Computed properties of ZnInBiTe (R3m)

This crystal was built from ZnInAsTe (R3m; itself a constructed crystal) by replacing As by Bi.

We optimised the atoms and lattice with plane-wave r2SCAN in VASP, keeping the symmetry. For comparison we relaxed it with PBEsol (VASP), the machine-learned potential PET-OMAD-S and optPBE-vdW (VASP).

Computing times, on virtual CPUs of a shared Intel Xeon server
Method | k-points | One run
r2SCAN (VASP) | 11×11×11 | not given
r2SCAN (GPAW) | 11×11×11 | 28 min on 8 CPUs
PBEsol (VASP) | 11×11×11 | not given
optPBE-vdW (VASP) | 11×11×11 | not given
r2SCAN+D3(BJ) (GPAW) | 11×11×11 | 31 min on 8 CPUs
HSE06 (VASP) | 10×10×10 | not given
PET-OMAD-S | n/a | under 1 s on 1 CPU
One run is the wall time to compute the 4-atom cell from scratch, at fixed geometry with those k-points, plus any analysis of its bands, orbitals and charges, which differs between methods. HSE06 (VASP) takes its exact exchange from every second k-point along each axis.

optPBE-vdW is a nonlocal van der Waals functional whose exchange was fitted to molecular dimers. The density of states is a broadened average over interpolated bands, and can be 20% or more from the value at the Fermi level itself.

The crystal is trigonal (R3m). Its primitive cell in POSCAR format:
ZnInBiTe
1.0
-2.2873 3.9617 0
2.2873 3.9617 0
-2.2873 -1.3206 -7.4411
Zn Bi In Te
1 1 1 1
Direct
0.0072 0.9856 0.9784
0.8858 0.2283 0.3425
0.5052 0.9896 0.4844
0.3766 0.2469 0.8703

Property | r2SCAN | PBEsol | PET-OMAD-S | optPBE-vdW
Formation energy (eV/atom) | −0.252 | −0.102 | −0.111 | −0.161
Volume per atom (Å³) | 33.71 | 33.03 | 33.01 | 35.48
Bulk modulus (GPa) | n/a | n/a | 38 | n/a
Density of states at E_F (states/eV per atom) | 0.03 | 0.04 | n/a | 0.05

It has no band gap in r2SCAN, and the states at the Fermi level are mainly Bi p. It has none in HSE06 either.

At 0 K, PET-OMAD-S finds no imaginary vibration in a supercell of 32 atoms.